Relaxed point defects in SrAl2S4 (Fddd)

Each is one defect in a periodic cell, named by the atoms that it adds and removes. Nearby atoms may have rearranged, and its site needn't be the most stable one. Unless it was free, the lattice is the bulk crystal's, which may come from another functional.

Mn in place of one Al atom (Al15MnS32Sr8, charge -4, atomic moments summing to 3.8 μB), relaxed in HSE06:
56
Lattice="-6.0877 10.275 0 -6.0877 -10.275 0 -6.0877 0 10.5216" pbc="T T T"
S -9.002 -1.521 0.042
Al -11.185 -1.057 0.011
Al -1.044 1.113 0.039
S -3.218 1.657 0.041
S -5.912 3.584 0.014
Al -4.569 5.398 0.049
S -6.247 -7.079 0.09
Al -7.681 -5.339 0.093
S -3.047 -1.789 0.113
Al -4.535 -0.193 0.071
Al -7.574 0.237 0.071
S -9.006 1.933 0.098
S -6.392 -3.543 0.279
S -9.355 5.277 1.27
S -12.176 0.031 1.732
S -6.065 0.02 1.745
S -9.21 -5.104 1.766
Sr -10.579 2.714 2.583
Sr -7.707 7.519 2.551
Sr -4.602 2.685 2.746
Sr -7.668 -2.572 2.771
S -6.317 4.973 3.367
S -6.063 -5.143 3.589
S -3.03 -0.038 3.589
S -9.118 0.062 3.571
S -9.245 -6.729 5.186
S -9.221 -3.155 5.236
S -12.297 -1.513 5.238
S -9.031 3.193 5.249
Al -7.11 -6.256 5.298
Mn -10.895 -4.903 5.284
S -5.906 -1.995 5.305
Al -10.085 -1.131 5.27
Al -4.482 -0.286 5.298
Al -13.706 0.265 5.267
Al -8.133 1.138 5.284
S -5.917 1.476 5.303
S -12.231 1.946 5.263
Al -7.463 4.858 5.267
Al -11.062 6.211 5.256
S -8.885 6.662 5.275
S -12.058 5.136 6.939
S -15.161 -0.042 6.979
S -9.15 0.047 6.984
S -12.375 -5.43 7.155
Sr -10.574 -7.646 7.822
Sr -7.855 -2.673 7.88
Sr -10.651 2.618 7.891
Sr -13.283 -2.745 7.975
S -8.733 -5.529 8.465
S -6.109 0.041 8.84
S -12.155 0.031 8.908
S -9.158 5.157 8.903
Al -10.356 -3.783 9.66
Al -14.216 4.041 10.429
S -12.075 7.129 10.487

Mn in place of one Al atom (Al15MnS32Sr8, charge -3, atomic moments summing to 4.6 μB), relaxed in HSE06:
56
Lattice="-6.0877 10.275 0 -6.0877 -10.275 0 -6.0877 0 10.5216" pbc="T T T"
S -6.202 -7.12 0.046
Al -7.658 -5.411 0.034
S -8.954 -1.677 0.029
Al -11.127 -1.124 0.019
Al -0.982 1.06 0.013
S -3.166 1.54 0.038
S -6.301 -3.602 0.094
S -3.142 -1.912 0.089
Al -4.576 -0.231 0.065
Al -7.602 0.147 0.085
Al -4.553 5.328 0.102
S -9.062 1.759 0.168
S -5.807 3.489 0.216
S -9.037 5.027 1.165
S -12.173 -0.053 1.719
S -9.102 -5.128 1.761
S -6.058 -0.032 1.756
Sr -10.539 2.654 2.543
Sr -7.627 7.508 2.532
Sr -7.581 -2.564 2.681
Sr -4.554 2.647 2.781
S -9.078 0.085 3.546
S -6.067 -5.149 3.595
S -3.027 -0.004 3.607
S -6.154 5.117 3.597
S -9.13 -3.037 5.109
S -12.295 -1.532 5.247
Al -10.095 -1.058 5.221
S -9.127 3.167 5.204
Al -7.63 4.818 5.225
S -8.969 6.675 5.199
S -9.235 -6.713 5.296
Al -7.091 -6.265 5.318
S -5.925 -1.935 5.283
Al -4.487 -0.234 5.318
Al -13.697 0.256 5.282
Al -8.118 1.158 5.28
S -12.233 1.944 5.254
Al -11.148 6.248 5.274
S -5.906 1.541 5.353
Mn -10.712 -4.759 5.603
S -15.157 -0.022 6.993
S -9.177 0.082 6.969
S -12.165 5.187 6.979
S -12.553 -5.399 7.08
Sr -7.674 -2.482 7.818
Sr -13.574 -2.696 7.898
Sr -10.42 -7.506 7.972
Sr -10.818 2.612 7.985
S -9.747 -4.411 8.202
S -6.018 -0.002 8.839
S -12.18 -0.033 8.907
S -9.185 5.122 8.905
Al -14.051 3.768 9.819
Al -10.18 -3.963 10.279
S -12.056 7.072 10.492

Mn in place of one Al atom (Al15MnS32Sr8, charge +4, atomic moments summing to 3.6 μB), relaxed in HSE06:
56
Lattice="-6.0877 10.275 0 -6.0877 -10.275 0 -6.0877 0 10.5216" pbc="T T T"
Al -4.041 -4.019 0.019
S -3.141 -1.939 0.025
Al -7.563 0.271 0.019
S -5.95 7.064 0.019
Al -11.159 -1.073 0.053
S -5.91 3.782 0.174
S -9.088 -5.169 1.657
S -12.255 0.001 1.724
S -6.059 -0.007 1.697
S -9.09 5.14 1.724
Sr -7.562 -2.568 2.515
Sr -4.544 2.521 2.626
Sr -10.657 2.562 2.572
Sr -7.632 7.713 2.578
S -6.098 -5.134 3.541
S -9.111 -0.014 3.53
S -6.049 5.106 3.658
S -3.099 -0.032 3.781
Al -10.149 -0.987 5.241
Al -8.136 1.103 5.243
S -12.272 1.99 5.243
S -9.084 3.158 5.215
Al -7.71 4.875 5.244
S -8.977 6.723 5.247
S -9.287 -6.66 5.281
Al -7.047 -6.193 5.267
Mn -10.647 -4.907 5.283
S -9.266 -3.216 5.252
S -6.16 -2.061 5.274
S -12.286 -1.61 5.251
Al -4.825 -0.312 5.285
Al -13.552 0.223 5.263
S -5.957 1.582 5.288
Al -11.159 6.203 5.26
S -15.265 -0.024 6.77
S -12.176 -5.183 6.861
S -9.12 -0.016 6.957
S -12.16 5.13 6.989
Sr -10.596 2.564 7.836
Sr -13.687 -2.548 7.925
Sr -10.654 -7.738 7.991
Sr -7.597 -2.578 8.013
S -9.159 -5.121 8.812
S -6.066 -0.034 8.835
S -12.21 0.059 8.811
S -9.023 5.108 8.759
Al -10.442 5.52 10.441
S -12.253 -7.142 10.495
Al -13.663 -5.435 10.5
S -12.32 -3.612 10.48
S -15.059 -1.517 10.494
Al -10.715 -0.273 10.488
Al -7.134 1.09 10.508
S -9.345 1.549 10.515
S -15.077 1.976 10.509
Al -14.251 4.064 10.499

La in place of one Sr atom (Al16LaS32Sr7, charge -1), relaxed in r2SCAN:
56
Lattice="-6.0877 10.275 0 -6.0877 -10.275 0 -6.0877 0 10.5216" pbc="T T T"
S -6.276 -7.126 0.035
S -9.012 -1.519 0.043
Al -7.606 0.242 0.009
S -9.011 1.981 0.019
S -5.925 3.63 0.013
S -5.984 7.13 0.003
Al -7.597 -8.523 1.383
S -9.16 -5.118 1.676
S -12.174 -0.005 1.702
S -6.093 0.007 1.704
S -9.129 5.151 1.697
La -4.322 2.502 2.545
Sr -7.559 7.721 2.544
Sr -7.626 -2.572 2.632
Sr -10.64 2.549 2.611
S -6.082 -5.161 3.506
S -9.103 -0.02 3.546
S -6.039 5.064 3.539
S -3.089 -0.089 3.564
S -9.285 -6.711 5.244
Al -7.085 -6.287 5.185
S -5.965 -2.016 5.198
S -12.33 -1.57 5.223
Al -10.14 -1.122 5.233
Al -13.696 0.241 5.194
Al -8.09 1.06 5.25
S -5.887 1.507 5.19
S -12.24 1.931 5.249
S -8.985 3.142 5.246
Al -7.551 4.85 5.228
Al -11.147 6.191 5.215
S -8.949 6.637 5.208
Al -10.672 -4.914 5.257
S -9.238 -3.203 5.251
Al -4.534 -0.311 5.335
S -12.177 -5.164 6.937
S -15.133 0.02 6.914
S -9.141 -0.026 6.938
S -12.168 5.095 6.912
Sr -13.744 -2.555 7.89
Sr -7.532 -2.523 7.894
Sr -10.643 2.554 7.871
Sr -10.785 -7.824 8.002
S -5.909 -0.169 8.539
S -9.16 -5.154 8.803
S -12.219 -0.008 8.823
S -9.129 5.151 8.822
Al -17.331 -0.985 10.397
S -9.381 1.502 10.431
Al -13.709 -5.381 10.519
Al -10.158 -4.042 10.505
S -12.353 -3.567 10.511
S -9.267 -1.972 10.495
Al -10.721 -0.275 10.506
Al -14.213 4.062 10.513
Al -10.635 5.441 10.497

La in place of one Sr atom (Al16LaS32Sr7, charge -3), loosely relaxed in r2SCAN:
56
Lattice="-6.0877 10.275 0 -6.0877 -10.275 0 -6.0877 0 10.5216" pbc="T T T"
Al -4.064 -4.025 0.001
S -6.263 -3.605 0.028
S -8.966 -1.538 0.003
Al -7.606 0.261 0.001
S -9.042 1.974 0.003
S -5.962 3.6 0.011
S -3.183 -1.966 0.059
Al -11.195 -1.045 0.103
S -3.278 1.53 0.073
S -9.15 -5.142 1.664
S -6.103 -0.022 1.675
S -9.16 5.135 1.695
S -11.942 -0.192 1.936
Sr -10.73 2.411 2.598
Sr -4.59 2.506 2.646
Sr -7.515 7.792 2.561
Sr -7.625 -2.505 2.724
S -6.2 -5.184 3.499
S -6.083 5.133 3.534
S -3.033 -0.007 3.57
S -8.963 0.099 3.89
S -9.459 3.847 5.063
Al -10.698 -4.906 5.237
S -9.226 -3.248 5.205
S -5.827 -2.173 5.224
Al -7.632 5.096 5.206
Al -10.846 5.886 5.161
S -8.844 6.991 5.239
S -9.301 -6.696 5.278
Al -7.102 -6.246 5.26
S -12.294 -1.553 5.313
Al -10.089 -1.146 5.344
Al -4.54 -0.346 5.269
Al -13.715 0.205 5.255
S -5.903 1.448 5.287
S -12.294 1.935 5.267
Al -8.163 1.215 5.889
S -12.208 -5.135 6.911
S -12.095 5.04 6.945
S -15.192 -0.013 6.953
S -9.296 -0.466 7.308
La -10.164 2.427 7.6
Sr -7.465 -2.658 7.85
Sr -10.706 -7.751 7.86
Sr -13.666 -2.527 7.917
S -9.16 -5.134 8.807
S -6.005 -0.093 8.796
S -12.234 0.048 8.812
S -9.122 5.127 8.814
Al -7.573 1.612 9.106
S -12.37 -7.183 10.452
Al -13.706 -5.427 10.516
Al -10.703 -0.238 10.465
Al -14.226 4.054 10.52
Al -10.641 5.36 10.498
S -12.043 7.088 10.462

La in place of one Sr atom (Al16LaS32Sr7, charge -2, atomic moments summing to 0.4 μB), relaxed in r2SCAN:
56
Lattice="-6.0877 10.275 0 -6.0877 -10.275 0 -6.0877 0 10.5216" pbc="T T T"
Al -7.605 -5.407 0
S -6.259 -3.581 0.022
S -9.012 1.968 0.011
Al -11.235 -1.023 0.082
S -9.131 -5.112 1.685
S -6.088 -0.023 1.671
S -9.142 5.118 1.676
S -11.967 -0.211 1.947
Sr -10.747 2.403 2.541
Sr -4.514 2.529 2.58
Sr -7.529 7.739 2.556
Sr -7.645 -2.532 2.652
S -6.102 -5.171 3.576
S -3.035 -0.023 3.567
S -6.076 5.088 3.569
S -8.968 0.07 3.73
S -9.237 -3.183 5.237
S -5.951 -1.989 5.247
Al -10.159 -1.106 5.227
S -5.872 1.531 5.24
Al -11.13 6.212 5.239
S -8.942 6.668 5.224
S -9.266 -6.677 5.266
Al -7.066 -6.275 5.317
Al -10.674 -4.894 5.255
S -12.343 -1.583 5.303
Al -4.517 -0.27 5.275
Al -13.71 0.218 5.251
S -12.255 1.922 5.26
S -9.055 3.193 5.27
Al -7.568 4.862 5.28
Al -8.067 1.174 5.563
S -12.158 -5.116 6.95
S -15.187 -0.023 6.948
S -9.266 -0.08 7.043
S -12.102 5.123 6.977
Sr -10.649 -7.743 7.905
Sr -13.717 -2.567 7.907
Sr -7.558 -2.526 7.918
La -10.628 2.541 7.964
S -9.14 -5.123 8.786
S -6.032 -0.065 8.777
S -12.224 -0.002 8.805
S -9.128 5.147 8.832
Al -7.562 1.798 8.905
S -12.379 -7.162 10.474
Al -10.152 -4.046 10.508
S -9.262 -1.973 10.495
S -15.08 -1.539 10.511
Al -10.696 -0.249 10.474
Al -13.692 0.236 10.519
S -9.337 1.507 10.501
S -12.009 3.628 10.516
Al -14.21 4.046 10.476
Al -10.618 5.425 10.518
S -12.07 7.096 10.468

La in place of one Sr atom (Al16LaS32Sr7, atomic moments summing to 0.4 μB), relaxed in r2SCAN:
56
Lattice="-6.0877 10.275 0 -6.0877 -10.275 0 -6.0877 0 10.5216" pbc="T T T"
S -6.201 -7.106 0.002
Al -7.644 -5.404 0.01
S -6.255 -3.607 0.014
S -8.958 -1.532 0.014
Al -11.153 -1.085 -0.001
Al -7.571 0.266 0.01
Al -1.021 1.097 0.015
S -9.014 1.968 0.002
Al -8.106 4.039 0.016
S -9.152 -5.135 1.693
S -12.181 -0.004 1.708
S -6.065 -0.005 1.694
S -9.124 5.138 1.708
Sr -10.651 2.567 2.621
La -4.563 2.568 2.62
Sr -7.608 7.704 2.588
Sr -7.608 -2.571 2.655
S -6.091 -5.138 3.536
S -9.123 -0.004 3.535
S -3.064 -0.005 3.548
S -6.063 5.14 3.549
Al -7.11 -6.236 5.227
S -12.345 -1.53 5.23
Al -10.152 -1.083 5.243
Al -13.733 0.267 5.232
Al -8.107 1.097 5.227
S -12.291 1.968 5.24
S -9.011 3.169 5.241
Al -7.57 4.871 5.232
Al -11.153 6.219 5.244
S -8.959 6.666 5.229
S -9.31 -6.662 5.252
Al -10.691 -4.863 5.259
S -9.248 -3.16 5.267
S -5.967 -1.978 5.268
Al -4.524 -0.274 5.259
S -5.907 1.524 5.251
S -12.188 -5.143 6.941
S -15.203 0.002 6.941
S -9.129 0.006 6.943
S -12.176 5.129 6.944
Sr -10.651 2.568 7.848
Sr -10.652 -7.707 7.916
Sr -13.696 -2.57 7.882
Sr -7.608 -2.57 7.882
S -9.127 -5.146 8.82
S -12.188 0.002 8.823
S -6.086 0.005 8.821
S -9.114 5.132 8.823
Al -10.148 -4.055 10.52
S -9.245 -1.976 10.496
Al -10.691 -0.274 10.505
S -9.308 1.526 10.512
S -11.994 3.611 10.512
Al -10.612 5.411 10.504
S -12.058 7.113 10.497

La in place of one Sr atom (Al64LaS128Sr31, charge +1), relaxed in r2SCAN:
224
Lattice="-12.1753 10.275 -10.5216 12.1753 10.275 -10.5216 -12.1753 -10.275 -10.5216" pbc="T T T"
S -9.168 10.329 -28.039
Al -10.694 5.41 -26.301
S -15.05 6.662 -26.32
S -9.255 7.132 -26.305
S -12.348 8.743 -26.335
Al -10.167 9.195 -26.312
Al -8.102 11.372 -26.323
S -18.256 5.139 -24.597
S -12.181 5.14 -24.609
S -6.077 5.14 -24.599
S -9.138 10.298 -24.628
S -6.114 15.388 -24.629
Sr -13.703 7.703 -23.672
Sr -7.604 7.701 -23.667
Sr -10.653 2.568 -23.644
Sr -4.557 12.842 -23.641
S -9.139 5.14 -22.751
S -6.081 10.274 -22.752
S -15.211 5.129 -22.741
S -3.015 5.113 -22.719
S -3.053 15.415 -22.749
S -15.387 1.529 -21.059
S -5.919 3.608 -21.058
Al -16.7 5.399 -21.052
S -5.963 7.109 -21.057
S -9.254 8.306 -21.068
Al -10.694 10.013 -21.057
Al -7.109 11.365 -21.05
S -9.302 11.805 -21.067
Al -19.736 0.244 -20.996
Al -7.572 0.264 -21.036
Al -13.193 1.086 -21.046
Al -1.029 1.096 -21.026
S -3.207 1.537 -21.047
S -9.009 1.973 -21.029
S -12.297 3.164 -21.029
S -18.099 3.601 -21.048
Al -8.113 4.051 -21.046
Al -13.733 4.875 -21.037
Al -1.572 4.896 -20.995
Al -4.529 5.397 -21.045
Al -10.154 6.228 -21.045
S -12.346 6.669 -21.034
S -0.172 6.671 -21.013
S -2.875 8.749 -21.029
Al -5.069 9.189 -21.041
Al -1.479 10.539 -21.037
S -2.918 12.248 -21.027
S -6.208 13.442 -21.036
Al -2.021 14.326 -21.047
Al -4.066 16.504 -21.045
S -21.198 1.962 -20.925
S -0.11 3.177 -20.925
S -12.166 10.272 -19.355
S -18.242 -0.018 -19.322
S -12.18 -0.004 -19.341
S -6.078 -0.01 -19.348
S 0.037 0.053 -19.31
S -15.227 5.148 -19.349
S -9.126 5.142 -19.341
S -3.066 5.157 -19.321
S -6.1 10.279 -19.341
S 0.01 10.266 -19.344
S -3.041 15.414 -19.342
Sr -7.617 -2.571 -18.385
Sr -16.706 2.57 -18.414
Sr -10.653 2.569 -18.414
Sr -4.6 2.569 -18.413
La 1.521 2.57 -18.414
Sr -13.689 7.708 -18.385
Sr -7.617 7.709 -18.442
Sr -1.536 7.73 -18.389
Sr -4.571 12.844 -18.413
Sr 1.522 12.843 -18.413
Sr -1.537 17.958 -18.438
S -15.227 -0.009 -17.479
S -9.125 -0.004 -17.486
S -3.065 -0.018 -17.504
S -12.18 5.142 -17.486
S -6.08 5.147 -17.478
S 0.037 5.085 -17.517
S -9.141 10.271 -17.471
S -3.041 10.273 -17.485
S 3.035 10.265 -17.482
S 0.009 15.421 -17.483
S -0.108 1.961 -15.903
S 3.155 3.178 -15.903
Al -10.693 -4.874 -15.769
Al -5.068 -4.051 -15.786
Al -17.24 -4.045 -15.782
S -15.049 -3.606 -15.791
S -9.253 -3.167 -15.759
S -18.145 -1.964 -15.77
S -5.961 -1.971 -15.769
S -12.346 -1.53 -15.793
Al -10.154 -1.089 -15.781
Al -16.7 -0.259 -15.776
Al -4.529 -0.258 -15.781
Al -1.571 0.244 -15.83
Al -13.733 0.265 -15.791
Al -8.114 1.087 -15.781
S -18.099 1.538 -15.78
S -5.92 1.531 -15.768
S -12.295 1.973 -15.798
S -9.011 3.165 -15.798
S -15.385 3.607 -15.768
S -3.206 3.6 -15.78
Al -1.029 4.042 -15.801
Al -13.192 4.051 -15.781
Al -7.574 4.874 -15.79
Al 4.618 4.896 -15.83
Al -16.775 5.396 -15.781
Al -4.606 5.397 -15.776
Al -11.152 6.227 -15.781
Al 1.037 6.218 -15.791
S -8.96 6.668 -15.792
S 3.217 6.67 -15.813
S -15.343 7.108 -15.769
S -3.159 7.101 -15.77
S -12.053 8.305 -15.758
S 0.124 8.28 -15.783
S -6.257 8.741 -15.791
S 5.92 8.749 -15.798
Al -4.066 9.182 -15.782
Al -10.613 10.011 -15.768
Al 1.561 10.003 -15.779
Al -7.647 10.536 -15.784
Al 4.524 10.538 -15.789
Al -2.022 11.361 -15.78
S 0.17 11.792 -15.769
S -6.209 12.245 -15.792
S 5.962 12.249 -15.799
S -2.919 13.438 -15.8
S 2.873 13.896 -15.769
Al -7.109 14.322 -15.777
Al 5.066 14.327 -15.78
Al -1.479 15.147 -15.79
S -12.183 -5.15 -14.074
S -15.211 0.01 -14.087
S -9.138 -0.002 -14.075
S -3.015 0.026 -14.107
S -12.168 5.14 -14.075
S -6.095 5.128 -14.087
S 0.008 5.115 -14.106
S -9.122 10.287 -14.074
S -3.054 10.272 -14.077
S 3.049 10.272 -14.088
Sr -13.703 -2.564 -13.156
Sr -7.604 -2.563 -13.16
Sr -10.653 2.569 -13.182
Sr 1.522 2.569 -13.167
Sr -13.702 7.7 -13.16
Sr -7.603 7.702 -13.154
Sr -4.557 12.845 -13.186
Sr 7.602 12.843 -13.185
Sr -10.653 -7.706 -13.139
Sr -4.574 2.571 -13.12
Sr -1.527 7.712 -13.145
Sr 4.572 7.71 -13.149
S -9.139 -5.159 -12.199
S -12.18 -0.002 -12.217
S -6.078 -0.002 -12.228
S -0.01 0.014 -12.23
S -9.125 5.139 -12.216
S -3.05 5.139 -12.23
S 3.053 5.123 -12.23
S -6.117 10.301 -12.198
S 0.008 10.273 -12.229
S 6.08 10.284 -12.219
Al -8.102 -6.233 -10.505
Al -10.167 -4.056 -10.514
S -5.971 -3.173 -10.535
S -9.254 -1.994 -10.521
S -2.875 -1.533 -10.514
Al -5.065 -1.092 -10.523
Al -10.691 -0.271 -10.526
Al -1.485 0.262 -10.52
Al -7.109 1.086 -10.525
S -9.301 1.519 -10.536
S -2.924 1.97 -10.514
S -6.212 3.163 -10.505
S -12.004 3.62 -10.536
S 0.171 3.606 -10.545
Al -2.022 4.046 -10.529
Al -7.651 4.872 -10.514
Al 4.529 4.874 -10.521
Al -10.613 5.409 -10.525
Al 1.563 5.398 -10.535
Al -4.062 6.224 -10.519
S -6.255 6.662 -10.507
S 5.918 6.669 -10.514
S -12.051 7.132 -10.521
S 0.124 7.107 -10.547
S -3.17 8.305 -10.536
S 9.015 8.31 -10.535
S -8.959 8.743 -10.492
S 3.217 8.745 -10.512
Al -11.139 9.194 -10.514
Al 1.024 9.185 -10.524
Al -4.603 10.016 -10.523
Al 7.569 10.015 -10.53
S -9.168 -5.19 -8.789
S -6.09 -0.002 -8.82
S -9.141 5.146 -8.822
S -3.03 5.133 -8.82
S 3.035 5.139 -8.833
Sr -7.594 -2.546 -7.916
Sr -4.56 2.569 -7.891
Sr 1.523 2.568 -7.891
Sr -7.594 7.683 -7.868
Sr -1.514 7.704 -7.92
S -6.064 -5.118 -6.983
S -3.031 0.004 -6.964
S -6.09 5.14 -6.963
S 0.01 5.141 -6.951
S 6.075 5.134 -6.964
Al -4.062 -1.087 -5.265
Al -2.021 1.09 -5.255
S -2.921 3.167 -5.269
Al -1.482 4.875 -5.263
S 0.172 1.529 -5.237
S 2.873 3.608 -5.238
S -3.05 -0.002 -3.553
S 0.008 0.022 -1.677

La in place of one Sr atom (Al16LaS32Sr7, charge +1), relaxed in HSE06:
56
Lattice="-6.0877 10.275 0 -6.0877 -10.275 0 -6.0877 0 10.5216" pbc="T T T"
Al -7.657 -5.391 0.034
Al -4.082 -4.06 0.001
S -6.264 -3.606 0.013
S -8.956 -1.532 0.011
Al -11.137 -1.08 0.001
Al -4.603 -0.275 -0.001
Al -7.56 0.251 0.033
Al -1.025 1.092 0.01
Al -8.106 4.047 0.011
S -6.191 -7.104 0.104
S -9.023 1.965 0.103
S -9.148 -5.115 1.71
S -6.069 -0.02 1.71
S -12.135 0.051 1.726
S -9.171 5.089 1.726
Sr -7.609 -2.567 2.642
La -10.65 2.57 2.62
Sr -4.565 2.57 2.625
Sr -7.608 7.706 2.609
S -6.045 -5.19 3.522
S -3.061 -0.02 3.537
S -9.173 0.054 3.521
S -6.068 5.158 3.537
S -12.286 1.967 5.141
S -9.022 3.172 5.143
Al -7.114 -6.227 5.237
Al -10.691 -4.863 5.249
S -12.348 -1.529 5.237
Al -10.167 -1.078 5.247
Al -4.527 -0.273 5.249
Al -13.746 0.251 5.215
Al -8.106 1.091 5.238
Al -7.56 4.887 5.212
Al -11.138 6.215 5.248
S -8.957 6.668 5.237
S -9.297 -6.66 5.262
S -9.252 -3.149 5.256
S -5.965 -1.989 5.256
S -5.922 1.523 5.262
S -12.192 -5.163 6.932
S -15.203 0.027 6.934
S -9.139 0.017 6.937
S -12.17 5.121 6.936
Sr -10.653 -7.705 7.904
Sr -13.696 -2.568 7.884
Sr -7.609 -2.567 7.884
Sr -10.651 2.569 7.866
S -9.135 -5.151 8.834
S -12.19 0.025 8.837
S -6.079 0.016 8.835
S -9.112 5.114 8.838
S -9.249 -1.991 10.516
S -9.297 1.522 10.509
S -12.009 3.615 10.508
Al -10.614 5.412 10.52
S -12.057 7.126 10.515

La in place of one Sr atom (Al16LaS32Sr7, atomic moments summing to 0.4 μB), relaxed in HSE06:
56
Lattice="-6.0877 10.275 0 -6.0877 -10.275 0 -6.0877 0 10.5216" pbc="T T T"
S -6.164 -7.092 0.008
Al -7.645 -5.41 0.013
Al -4.074 -4.055 0.003
S -6.264 -3.609 0.008
S -8.955 -1.529 0.007
Al -11.145 -1.083 0.004
Al -7.572 0.271 0.012
Al -1.004 1.116 0.019
S -9.052 1.953 0.008
Al -8.127 4.022 0.02
S -9.135 -5.129 1.696
S -12.14 0.039 1.716
S -6.083 -0.005 1.696
S -9.167 5.1 1.716
La -10.652 2.57 2.622
Sr -4.565 2.57 2.624
Sr -7.609 7.707 2.594
Sr -7.609 -2.568 2.655
S -6.052 -5.174 3.532
S -9.165 0.039 3.532
S -3.048 -0.005 3.551
S -6.081 5.145 3.551
Al -7.092 -6.252 5.227
S -12.349 -1.527 5.24
Al -10.16 -1.083 5.244
Al -13.733 0.271 5.235
Al -8.125 1.115 5.229
S -12.257 1.955 5.239
S -9.049 3.182 5.24
Al -7.573 4.866 5.234
Al -11.144 6.221 5.245
S -8.955 6.665 5.24
S -9.288 -6.666 5.254
Al -10.69 -4.878 5.251
S -9.258 -3.163 5.266
S -5.96 -1.975 5.266
Al -4.528 -0.26 5.251
S -5.929 1.529 5.254
S -12.186 -5.147 6.937
S -15.21 0.012 6.937
S -9.134 0.006 6.936
S -12.174 5.132 6.936
Sr -10.653 -7.705 7.898
Sr -13.696 -2.567 7.884
Sr -7.609 -2.568 7.886
Sr -10.652 2.57 7.872
S -9.131 -5.143 8.833
S -12.182 0.01 8.833
S -6.084 0.007 8.833
S -9.12 5.13 8.833
S -9.254 -1.976 10.507
Al -10.689 -0.261 10.52
S -9.289 1.529 10.516
S -12.018 3.608 10.515
Al -10.616 5.398 10.519
S -12.051 7.112 10.506

La in place of one Sr atom (Al16LaS32Sr7, charge -1), loosely relaxed in HSE06:
56
Lattice="-6.0877 10.275 0 -6.0877 -10.275 0 -6.0877 0 10.5216" pbc="T T T"
S -6.183 -7.105 0.037
Al -7.646 -5.402 -0.001
Al -4.055 -4.038 0.052
Al -8.083 3.762 0.724
S -6.099 -0.045 1.633
S -9.137 -5.148 1.684
S -12.087 0.053 1.693
S -9.43 5.485 1.992
La -10.362 2.681 2.462
Sr -7.557 -2.616 2.611
Sr -4.743 2.578 2.554
Sr -7.645 7.757 2.555
S -6.096 -5.215 3.528
S -9.111 0.034 3.505
S -3.06 0.018 3.528
S -6.082 5.191 3.536
S -9.312 -6.665 5.246
Al -7.114 -6.27 5.231
Al -10.683 -4.857 5.228
S -12.337 -1.528 5.2
Al -10.15 -1.07 5.212
Al -4.519 -0.271 5.238
Al -13.723 0.27 5.203
Al -8.099 1.105 5.223
S -12.251 1.953 5.184
S -9.012 3.185 5.21
Al -7.563 4.899 5.221
Al -11.149 6.205 5.206
S -9.241 -3.15 5.251
S -5.958 -1.986 5.251
S -5.914 1.521 5.262
S -8.964 6.673 5.303
S -12.162 -5.142 6.923
S -15.189 0.004 6.91
S -9.135 0.004 6.912
S -12.172 5.119 6.917
Sr -10.58 -7.661 7.941
Sr -7.637 -2.69 7.947
Sr -13.688 -2.593 7.87
Sr -10.673 2.57 7.866
S -12.203 -0.004 8.788
S -6.099 -0.035 8.791
S -9.113 5.098 8.811
S -8.992 -5.325 9.185
S -9.256 -1.944 10.403
S -15.293 1.724 10.393
S -12.354 -3.61 10.468
S -15.032 -1.663 10.503
Al -17.19 -1.07 10.491
Al -10.692 -0.251 10.46
Al -13.715 0.184 10.48
Al -7.076 1.077 10.507
S -9.27 1.522 10.488
S -11.979 3.571 10.456
Al -10.627 5.364 10.502
S -12.028 7.118 10.514

La in place of one Sr atom (Al16LaS32Sr7, charge -2, atomic moments summing to 0.4 μB), loosely relaxed in HSE06:
56
Lattice="-6.0877 10.275 0 -6.0877 -10.275 0 -6.0877 0 10.5216" pbc="T T T"
S -6.168 -7.12 0.003
Al -4.042 -4.007 0.127
Al -8.117 3.778 0.583
S -6.076 -0.071 1.616
S -9.143 -5.173 1.665
S -12.081 0.038 1.681
S -9.569 5.74 2.164
La -10.194 2.817 2.374
Sr -4.838 2.597 2.528
Sr -7.536 -2.639 2.611
Sr -7.645 7.795 2.57
S -9.109 0.009 3.494
S -6.17 -5.242 3.573
S -3.057 0.05 3.55
S -6.089 5.207 3.554
Al -10.69 -4.855 5.244
S -5.962 -2 5.225
S -12.342 -1.527 5.215
Al -10.151 -1.065 5.202
Al -4.534 -0.281 5.232
Al -8.111 1.11 5.186
S -9.019 3.187 5.218
Al -7.574 4.898 5.234
Al -11.149 6.19 5.181
S -9.341 -6.67 5.278
Al -7.141 -6.284 5.294
S -9.246 -3.151 5.251
Al -13.745 0.264 5.256
S -5.921 1.516 5.262
S -12.303 1.943 5.317
S -8.967 6.669 5.37
S -12.164 -5.143 6.936
S -15.233 -0.041 6.93
S -9.122 0.012 6.895
S -12.161 5.141 6.933
Sr -7.631 -2.68 7.929
Sr -13.679 -2.615 7.884
Sr -10.66 2.562 7.851
Sr -10.558 -7.656 7.961
S -12.165 -0.059 8.764
S -6.086 -0.042 8.792
S -9.088 5.088 8.798
S -9.027 -5.246 9.167
S -15.194 1.669 10.318
S -9.221 -1.928 10.371
Al -10.665 -0.261 10.445
Al -13.685 0.106 10.45
S -11.955 3.551 10.368
Al -13.719 -5.421 10.514
S -12.357 -3.618 10.464
S -15.037 -1.721 10.514
Al -17.187 -1.088 10.493
Al -7.069 1.069 10.51
S -9.264 1.524 10.49
Al -10.621 5.343 10.469
S -12.026 7.098 10.505
